Relaxed crystal structures

CdInGeAs3 (Cm), relaxed in r2SCAN+rVV10:
{"group": "Cm", "cell": {"a": 13.893, "b": 4.16, "c": 6.016, "beta": 115.65}, "sites": [["Cd", "2a", 0, 0, 0], ["In", "2a", 0.3286, 0, 0.3225], ["Ge", "2a", 0.6629, 0, 0.6442], ["As", "2a", 0.1632, 0, 0.8818], ["As", "2a", 0.5044, 0, 0.2636], ["As", "2a", 0.8234, 0, 0.5814]]}

ZnInSiAs3 (Cm), relaxed in r2SCAN+rVV10:
{"group": "Cm", "cell": {"a": 13.389, "b": 4.023, "c": 5.768, "beta": 115.38}, "sites": [["Zn", "2a", 0, 0, 0], ["In", "2a", 0.3297, 0, 0.3162], ["Si", "2a", 0.6606, 0, 0.6355], ["As", "2a", 0.1531, 0, 0.8685], ["As", "2a", 0.5083, 0, 0.2382], ["As", "2a", 0.8282, 0, 0.601]]}

ZnInGeSb3 (Cm), relaxed in r2SCAN+rVV10:
{"group": "Cm", "cell": {"a": 14.574, "b": 4.411, "c": 6.226, "beta": 115.15}, "sites": [["Zn", "2a", 0, 0, 0], ["In", "2a", 0.3327, 0, 0.3164], ["Ge", "2a", 0.6634, 0, 0.6416], ["Sb", "2a", 0.1549, 0, 0.8845], ["Sb", "2a", 0.5062, 0, 0.226], ["Sb", "2a", 0.8352, 0, 0.5968]]}

ZnGaGeAs3 (Cm), relaxed in r2SCAN+rVV10:
{"group": "Cm", "cell": {"a": 13.208, "b": 3.985, "c": 5.643, "beta": 115.3}, "sites": [["Zn", "2a", 0, 0, 0], ["Ga", "2a", 0.3353, 0, 0.3251], ["Ge", "2a", 0.6664, 0, 0.6463], ["As", "2a", 0.1661, 0, 0.9069], ["As", "2a", 0.5005, 0, 0.239], ["As", "2a", 0.8349, 0, 0.576]]}

ZnAlGeAs3 (Cm), relaxed in r2SCAN+rVV10:
{"group": "Cm", "cell": {"a": 13.232, "b": 3.991, "c": 5.649, "beta": 115.36}, "sites": [["Zn", "2a", 0, 0, 0], ["Al", "2a", 0.3355, 0, 0.3273], ["Ge", "2a", 0.666, 0, 0.647], ["As", "2a", 0.1661, 0, 0.9074], ["As", "2a", 0.5004, 0, 0.2402], ["As", "2a", 0.8341, 0, 0.5762]]}

ZnAlSiSb3 (Cm), relaxed in r2SCAN+rVV10:
{"group": "Cm", "cell": {"a": 14.213, "b": 4.285, "c": 6.074, "beta": 115.32}, "sites": [["Zn", "2a", 0, 0, 0], ["Al", "2a", 0.3339, 0, 0.3243], ["Si", "2a", 0.6655, 0, 0.6469], ["Sb", "2a", 0.1634, 0, 0.8991], ["Sb", "2a", 0.5025, 0, 0.2413], ["Sb", "2a", 0.8327, 0, 0.5809]]}
